Relaxed structures: amorphous Si49B37Al14 oxynitride with 48% N

A learned potential made each cell by melting and quenching, and DFT then relaxed it at 0 K.

A cell of the glass, with its volume free (Al6B16N28O31Si20), relaxed in r2SCAN+rVV10:
101
Lattice="10.5121 0 0 0 10.5121 0 0 0 10.5121" pbc="T T T"
B 10.504 1.803 0.081
Al 2.286 3.136 0.093
O 3.028 9.677 0.204
O 7.396 1.988 0.38
N 0.442 3.155 0.434
O 6.934 10.106 0.654
N 3.829 3.865 0.788
B 7.507 8.927 0.908
O 0.043 0.816 1.035
N 8.239 4.358 1.231
B 4.442 4.929 1.249
O 2.26 7.307 1.213
Si 6.646 1.008 1.377
Si 10.01 4.109 1.433
Al 5.498 7.596 1.595
Si 2.712 8.918 1.563
O 5.143 1.388 1.735
O 2.419 1.841 1.655
N 0.111 5.695 1.814
O 5.05 5.902 1.842
Si 1.16 0.919 2.228
Al 3.974 2.579 2.172
O 7.097 8.333 2.197
O 4.201 8.717 2.413
Si 1.53 6.365 2.496
B 9.612 6.497 2.493
N 1.617 9.788 2.462
N 9.897 7.844 2.674
O 7.436 0.925 2.804
O 2.45 5.081 2.795
N 9.645 3.519 3.044
Si 8.158 4.392 2.953
O 8.458 6.004 3.153
Si 0.555 8.825 3.442
N 0.488 1.544 3.686
N 4.124 3.628 3.706
Al 8.479 8.479 3.657
B 3.349 4.844 3.839
N 1.736 7.483 3.839
B 4.399 9.264 3.763
B 0.12 2.966 3.892
N 7.007 3.583 3.875
N 9.778 9.854 3.994
Si 7.317 1.867 4.111
B 9.889 0.713 4.181
N 3.78 10.451 4.281
O 5.292 8.508 4.5
Si 5.474 3.433 4.726
B 2.772 7.128 4.843
N 8.772 1.422 4.906
O 0.744 3.695 4.883
N 3.427 5.843 4.884
N 5.862 1.762 5.008
B 2.65 0.241 5.185
O 8.358 7.809 5.272
O 1.554 9.963 5.299
Si 4.667 0.771 5.589
O 10.44 6.154 5.708
O 3.246 8.023 5.852
Si 0.583 4.74 6.091
Si 4.792 8.558 6.137
N 3.093 1.224 6.189
B 8.629 1.69 6.226
O 5.166 4.071 6.158
Si 9.552 7.448 6.287
O 0.106 8.651 6.496
B 0.792 9.804 6.462
O 5.212 10.085 6.512
Al 3.89 5.176 6.576
O 2.117 4.761 6.89
N 8.304 2.105 7.389
N 7.687 4.885 7.353
O 5.402 7.852 7.431
N 0.809 0.308 7.487
N 10.446 4.051 7.492
Si 2.353 1.135 7.793
Si 8.799 3.641 7.83
N 9.046 7.149 7.881
B 8.064 6.134 8.061
N 4.604 5.583 8.232
Si 1.45 4.041 8.317
Si 6.203 4.973 8.43
O 3.174 10.424 8.544
B 10.316 0.298 8.554
N 2.272 2.598 8.747
Si 4.647 7.225 8.802
O 9.487 9.766 8.799
N 3.089 7.918 9.007
N 7.114 6.267 9.093
Si 9.393 8.201 9.246
O 10.275 1.438 9.316
O 8.823 3.692 9.439
B 3.095 9.336 9.367
O 1.758 5.141 9.505
O 6.222 3.828 9.602
Al 1.776 6.901 9.828
O 0.3 7.748 9.839
B 6.925 7.347 9.944
N 5.535 7.649 10.277
Si 7.59 3.514 10.44
N 8.088 8.094 10.403

A cell of the glass, with its volume free (Al6B15N29O30Si21), relaxed in r2SCAN+rVV10:
101
Lattice="10.5391 0 0 0 10.5391 0 0 0 10.5391" pbc="T T T"
O 0.465 8.071 0.33
N 2.366 5.008 0.413
Si 4.943 9.333 0.599
Si 5.95 4.613 0.734
Si 7.183 10.175 0.67
Si 8.914 5.635 0.833
Si 3.501 6.2 0.809
O 5.967 3.012 0.951
N 10.181 4.409 0.953
N 6.417 8.506 1.026
B 1.674 2.172 1.308
N 7.311 5.501 1.322
O 2.9 7.558 1.415
N 4.968 5.856 1.497
B 10.436 7.834 1.52
O 2.352 1.022 1.579
Si 1.201 4.638 1.692
N 9.344 6.966 1.822
Si 6.34 6.913 1.874
N 4.034 9.538 2.024
N 7.377 0.711 2.062
Si 6.208 2.033 2.237
O 1.65 3.169 2.24
B 3.462 8.3 2.497
Si 3.517 0.5 2.613
O 9.613 10.462 2.592
O 4.742 1.526 2.684
O 1.286 5.72 2.871
N 0.299 8.352 2.904
B 8.447 0.542 3.05
O 6.746 3.101 3.274
B 10.478 9.723 3.347
O 6.316 7.175 3.477
Si 9.357 7.433 3.492
Al 1.606 7.207 3.727
N 3.315 7.767 3.762
O 2.942 0.215 4.091
O 8.382 8.583 4.054
O 9.563 3.57 4.161
O 8.352 0.977 4.363
Al 7.877 3.361 4.458
O 1.204 1.989 4.552
O 0.42 10.059 4.556
Al 6.811 8.251 4.735
N 9.591 6.327 4.772
Si 1.638 0.509 5.005
Si 0.123 3 5.176
Al 3.544 7.159 5.407
O 7.287 4.8 5.461
N 1.558 7.156 5.745
O 4.387 5.743 5.836
N 1.064 4.274 5.896
Si 8.365 5.95 5.931
N 6.106 9.47 5.931
Si 8.447 1.338 6.018
Si 0.359 5.883 5.956
N 7.307 2.552 6.077
O 7.314 7.19 6.24
O 9.9 2.041 6.276
B 6.637 3.708 6.386
O 3.839 8.605 6.442
O 3.139 2.353 6.461
N 1.898 0.036 6.609
B 4.858 9.59 6.649
B 4.452 4.972 6.934
Al 2.023 8.759 6.893
B 7.165 9.731 6.89
Si 2.208 3.585 7
N 8.266 0.032 7.057
N 9.522 5.61 7.107
N 5.56 4.091 7.229
Si 3.097 0.962 7.391
N 4.596 0.128 7.601
B 6.742 7.497 7.59
N 3.166 4.764 7.774
O 7.234 8.762 8.001
O 1.402 2.896 8.245
N 5.856 6.789 8.257
O 10.056 8.49 8.405
B 5.594 3.65 8.632
Al 8.758 9.607 8.592
Si 9.852 5.264 8.736
N 2.118 8.355 8.659
O 5.717 2.331 8.929
N 0.844 6.035 8.937
N 3.097 1.415 9.102
B 5.142 6.064 9.125
Si 4.848 0.974 9.157
O 9.809 3.691 9.216
Si 2.43 5.406 9.202
Si 0.665 7.76 9.261
B 3.318 7.992 9.305
B 1.883 2.193 9.355
N 5.505 4.712 9.618
N 3.723 6.575 9.582
O 8.87 6.06 9.773
O 4.127 8.904 9.83
O 8.432 10.111 10.211
B 10.475 3.439 10.413
N 5.665 0.212 10.498
N 1.039 2.433 10.536

A cell of the glass, with its volume free (Al6B16N28O31Si20), relaxed in r2SCAN+rVV10:
101
Lattice="10.3438 0 0 0 10.3438 0 0 0 10.3438" pbc="T T T"
B 4.405 1.282 0.002
N 5.06 0.101 0.143
O 8.764 2.202 0.063
Si 4.036 3.918 0.312
B 4.902 6.356 0.304
O 2.593 9.427 0.301
B 10.085 2.012 0.408
N 2.467 4.58 0.572
Si 4.103 9.059 0.743
Al 1.285 8.36 0.787
O 9.41 6.388 0.902
O 0.152 1.18 1.429
O 2.3 7.169 1.479
O 4.683 6.204 1.624
O 4.593 3.647 1.835
Si 2.165 5.677 1.939
O 8.676 4.157 2.029
O 3.008 1.232 2.13
O 0.092 8.538 2.079
Si 9.551 5.542 2.241
O 4.222 9.274 2.399
Si 1.381 1.205 2.525
B 7.414 4.071 2.508
O 6.849 2.829 2.683
Si 4.9 4.996 2.766
N 0.77 5.211 2.769
N 6.62 5.253 2.826
B 7.316 6.477 3.082
Si 3.997 0.369 3.184
O 6.751 7.746 3.158
B 0.309 9.095 3.273
O 1.132 10.178 3.339
B 5.745 2.514 3.443
N 3.248 5.401 3.405
O 8.661 6.353 3.372
N 5.51 1.079 3.576
N 1.067 2.466 3.601
Al 1.707 4.153 4.003
B 10.213 2.312 4.284
B 6.977 8.436 4.317
B 6.618 0.718 4.45
N 5.197 3.577 4.382
N 7.405 9.844 4.476
O 3.17 0.548 4.557
N 9.196 3.272 4.602
B 3.382 6.37 4.577
N 10.119 8.684 4.649
B 8.495 2.124 5.09
N 2.432 7.319 5.118
N 9.587 1.124 5.196
N 7.112 1.922 5.317
N 4.643 6.009 5.345
Si 8.973 9.803 5.307
O 0.02 6.015 5.369
Si 0.672 7.457 5.502
O 6.966 7.664 5.47
N 2.592 3.95 5.646
Si 4.195 4.335 5.633
Al 9.13 4.842 5.551
Si 6.448 3.485 5.653
N 7.305 4.95 5.826
O 4.612 8.988 5.901
Si 6.243 6.341 6.047
Si 2.831 0.716 6.139
Si 3.175 8.298 6.333
O 2.217 9.6 6.558
N 1.743 1.867 6.737
Al 10.281 2.019 6.833
B 2.147 3.247 6.843
O 10.144 3.943 6.797
O 8.519 9.535 6.837
N 4.36 0.867 6.931
B 4.971 9.912 6.927
N 5.241 3.768 7.052
O 0.772 7.679 7.149
B 0.529 4.477 7.85
N 6.014 6.456 7.764
O 3.551 7.602 7.758
O 8.982 1.936 7.9
Al 4.934 2.165 8.047
N 1.915 4.025 8.044
N 5.672 9.32 8.041
B 0.651 8.329 8.346
Si 5.998 4.885 8.43
Si 5.051 7.753 8.434
Si 8.766 9.09 8.371
O 0.013 9.544 8.532
O 8.679 7.494 8.579
N 6.515 1.607 8.773
O 7.371 4.053 8.786
Si 7.952 2.481 9
N 0.017 4.951 9.081
Si 6.353 0.01 9.243
O 0.831 7.625 9.541
O 7.837 9.761 9.534
Al 9.685 6.501 9.585
Si 1.358 4.063 9.703
N 4.04 2.441 9.769
N 5.029 5.089 9.843
O 0.791 2.602 10.105
N 4.863 7.712 10.159

A cell of the glass, with its volume free (Al5B15N28O30Si21), relaxed in r2SCAN+rVV10:
99
Lattice="10.5381 0 0 0 10.5381 0 0 0 10.5381" pbc="T T T"
Si 8.135 4.444 0.003
O 3.615 8.767 0.023
N 7.84 6.122 0.161
N 8.412 0.805 0.257
O 6.882 3.368 0.274
O 5.608 10.427 0.352
Si 5.142 8.853 0.463
O 10.241 6.783 0.736
Si 7.919 2.294 0.99
Si 1.21 6.393 1.113
N 9.074 3.582 1.213
Si 2.725 3.769 1.172
O 1.242 4.681 1.326
Si 8.753 6.964 1.44
O 8.305 8.527 1.463
O 2.187 2.297 1.581
Al 8.014 10.213 1.768
O 5.176 8.526 2.051
O 7.116 1.438 2.172
O 3.648 4.496 2.236
Al 10.527 3.661 2.3
O 1.587 7.278 2.406
B 1.694 1.746 2.789
N 6.499 6.278 2.825
Si 5.143 7.122 2.807
O 9.098 6.298 2.896
N 0.26 1.89 2.992
O 4.609 2.352 3.147
N 3.816 6.506 3.55
B 4.042 1.151 3.553
B 7.193 1.186 3.569
B 3.828 4.95 3.577
B 6.509 5.223 3.738
N 7.93 10.486 3.68
N 2.574 1.218 3.77
O 0.441 4.456 3.793
Si 2.378 7.398 3.846
O 4.832 0.13 3.893
B 5.537 2.98 3.888
B 8.754 5.749 4.105
N 5.285 4.454 4.221
N 7.724 4.763 4.303
O 2.836 8.83 4.313
N 6.728 2.328 4.359
Si 10.381 1.844 4.607
O 9.85 8.615 4.552
N 3.003 4.484 4.791
Si 1.379 4.954 5.002
Si 8.751 9.742 4.967
O 9.286 2.867 5.125
N 1.339 6.698 5.053
B 2.298 1.128 5.222
Al 4.023 9.759 5.185
Si 7.779 3.359 5.264
O 9.3 6.157 5.278
O 9.772 0.453 5.468
Si 10.369 7.354 5.473
N 1.086 1.925 5.772
Si 4.382 4.771 5.801
N 3.107 0.462 6.095
O 0.969 4.278 6.447
N 5.188 8.917 6.409
N 7.947 9.283 6.408
O 5.974 0.966 6.53
N 4.427 6.353 6.5
B 1.475 3.019 6.713
N 7.43 3.214 6.948
B 4.501 7.798 6.941
Si 6.424 9.957 6.945
O 10.104 7.745 7.036
Al 10.437 0.956 7.108
N 4.665 3.588 7.088
Si 5.916 2.433 7.302
B 3.46 6.372 7.591
Si 8.777 8.409 7.719
Al 2.693 0.734 7.82
N 2.225 2.579 7.825
B 8.364 3.027 8.05
N 3.45 7.744 8.032
N 1.033 0.102 8.149
O 9.005 1.669 8.134
N 2.867 5.296 8.224
Si 3.366 3.677 8.343
O 7.786 7.388 8.534
N 6.847 10.279 8.614
O 4.02 0.272 8.842
N 9.463 9.554 8.805
O 5.789 2.097 8.918
B 0.438 9.617 8.855
O 8.611 3.937 9.006
Si 8.404 0.274 9.197
Si 5.497 0.532 9.36
Si 2.636 8.003 9.522
O 1.158 8.665 9.535
B 2.749 5.332 9.656
B 7.237 7.123 9.781
N 3.204 4.004 10.103
O 6.105 7.827 10.175
N 2.317 6.495 10.354

A cell of the glass, with its volume free (Al6B16N28O31Si20), relaxed in r2SCAN+rVV10:
101
Lattice="10.8373 0 0 0 10.8373 0 0 0 10.8373" pbc="T T T"
N 9.358 1.838 0.123
O 4.294 10.563 0.134
Si 7.299 5.106 0.336
Si 9.736 9.231 0.336
O 8.106 9.398 0.359
O 10.578 6.209 0.477
N 2.676 6.273 0.466
Si 7.104 8.134 0.604
O 10.507 10.58 0.598
O 8.8 4.494 0.674
Si 8.22 2.947 0.75
B 9.99 0.955 1.177
Al 1.367 5.42 1.298
O 2.747 1.127 1.444
Si 2.956 2.855 1.423
O 1.606 3.72 1.382
O 9.945 8.214 1.63
B 10.58 7.018 1.663
N 6.408 5.29 1.783
Al 4.325 0.06 1.948
O 5.534 1.363 1.991
O 7.739 2.924 2.332
N 6.754 7.763 2.258
N 9.976 1.393 2.455
B 6.911 6.355 2.633
N 0.607 6.49 2.62
N 4.566 9.229 2.644
O 3.721 3.118 2.832
Si 6.994 4.178 3.035
B 5.621 8.273 2.996
Si 4.996 2.183 3.272
B 1.2 7.356 3.564
O 2.562 7.438 3.616
B 10.145 0.77 3.651
N 7.553 5.663 3.753
O 0.054 10.398 3.804
O 4.4 0.803 4.009
Si 3.721 8.531 3.955
N 5.92 3.369 4.122
N 5.172 7.641 4.283
B 10.359 9.305 4.349
N 0.402 8.135 4.594
O 9.075 9.252 4.834
O 9.557 1.159 4.874
B 8.235 6.257 4.873
O 9.546 5.938 5.122
N 3.013 9.529 5.145
B 5.361 3.955 5.308
Si 3.728 0.233 5.41
O 2.727 1.485 5.72
Si 5.871 6.919 5.661
N 7.548 7.244 5.679
B 9.481 2.093 5.846
O 10.343 3.21 5.803
Si 10.628 6.935 5.776
B 3.027 2.798 6.03
N 5.674 5.236 5.997
Al 1.796 8.4 5.976
N 1.345 6.478 6.144
N 4.381 3.298 6.208
Si 8.482 8.569 6.223
N 1.918 3.664 6.283
B 0.68 2.903 6.414
N 4.836 0.099 6.671
O 8.709 1.827 6.947
N 9.911 7.952 6.975
Si 1.838 5.186 7.068
N 5.198 7.818 7.062
O 0.682 1.809 7.21
N 7.714 9.723 7.18
Si 4.709 4.593 7.284
Al 5.919 9.562 7.284
Al 8.942 0.209 7.454
N 3.401 5.682 7.611
O 1.546 8.649 7.725
Si 3.959 7.201 7.946
Si 4.346 0.581 8.198
Si 10.787 8.809 8.215
N 10.575 10.513 8.162
Si 1.03 0.836 8.433
O 0.901 4.826 8.362
N 2.73 0.596 8.753
O 5.249 4.289 8.76
B 10.474 4.599 8.811
O 5.251 1.716 8.94
O 9.61 5.674 8.879
O 5.18 10.028 8.904
O 10.009 3.414 9.244
O 3.639 7.768 9.416
O 0.696 1.671 9.826
N 10.14 8.277 9.763
Si 5.274 3.08 9.904
B 10.302 2.315 10.006
Si 9.482 6.701 10.097
B 5.085 9.713 10.25
B 3.123 7.02 10.401
Al 3.107 1.114 10.497
N 6.797 3.487 10.618
N 7.802 6.727 10.653
O 5.73 8.647 10.743
N 3.833 2.828 10.783

A cell of the glass, with its volume free (Al6B15N29O30Si21), relaxed in r2SCAN+rVV10:
101
Lattice="10.5184 0 0 0 10.5184 0 0 0 10.5184" pbc="T T T"
N 0.781 3.953 0.042
N 6.471 4.468 0.111
Si 8.977 1.021 0.185
B 7.686 3.619 0.428
O 3.016 2.98 0.518
Al 0.415 6.995 0.472
Al 4.857 3.298 0.552
O 4.602 6.032 0.554
O 2.05 6.665 0.649
O 7.35 7.498 0.577
Si 3.536 7.226 0.693
N 8.114 10.103 0.696
Al 6.277 6.219 1.017
Si 10.254 3.431 1.143
B 3.929 9.32 1.149
N 8.672 4.149 1.297
N 9.987 1.755 1.395
N 4.012 0.178 1.461
O 9.703 6.528 1.517
Al 2.958 1.65 1.854
B 5.158 0.811 2.009
N 4.875 2.275 2.118
N 3.939 8.206 2.062
Si 9.182 5.334 2.412
Si 7.765 10.053 2.372
O 6.296 0.202 2.553
O 0.035 4.401 2.776
O 6.439 6.667 2.867
Si 10.347 1.395 3.071
N 1.566 1.611 3.146
N 9.267 0.006 3.241
N 8.084 8.54 3.233
B 7.748 7.182 3.335
B 3.314 7.875 3.275
O 4.729 4.474 3.459
O 1.037 6.62 3.474
Si 5.395 2.962 3.612
N 6.992 2.994 3.788
B 3.563 5.118 3.826
N 8.557 6.067 3.837
O 2.362 8.743 3.798
B 9.278 9.213 3.786
N 3.755 6.581 3.851
Si 0.964 5.089 4.024
O 9.654 2.444 4.168
N 2.427 4.319 4.185
Si 5.393 6.807 4.236
Si 1.139 7.915 4.456
Al 2.434 2.459 4.57
N 4.297 1.992 4.654
O 5.708 8.311 4.73
N 10.177 8.658 4.777
Si 8.174 2.788 4.876
B 4.816 1.025 5.412
O 0.049 5.152 5.352
Si 8.984 5.58 5.482
O 5.776 5.796 5.471
O 7.837 1.479 5.846
O 8.338 4.138 5.862
O 1.595 7.364 5.881
B 8.698 0.531 6.246
Al 6.238 9.063 6.207
N 5.307 0.175 6.334
N 1.765 2.133 6.313
O 8.177 9.638 6.314
B 0.582 1.451 6.425
Si 9.52 8.521 6.376
N 10.056 0.706 6.474
N 8.773 6.938 6.593
Si 5.337 6.201 7.006
O 3.75 6.473 7.095
N 6.165 7.618 7.398
Si 1.581 7.868 7.39
N 4.354 2.504 7.554
N 0.152 8.777 7.642
Si 2.608 2.728 7.678
B 2.783 5.743 7.749
O 2.866 8.789 7.702
Si 5.175 1.043 7.866
B 4.461 3.901 7.862
N 3.069 4.37 7.867
Si 7.685 7.154 7.965
N 5.578 4.818 8.103
O 1.687 6.443 8.223
O 6.732 1.037 8.43
O 4.147 0.22 8.769
O 8.112 8.461 8.83
O 7.614 5.798 8.89
O 1.863 2.331 9.049
Si 3.138 9.565 9.09
B 6.537 4.965 9.166
Si 0.132 9.604 9.195
O 9.749 0.442 9.376
O 1.654 10.064 9.542
B 6.694 1.839 9.56
O 5.438 2.178 9.899
B 1.847 3.153 10.182
N 7.849 2.304 10.306
N 3.807 8.675 10.34
N 10.135 8.45 10.356
Si 8.4 8.556 10.454
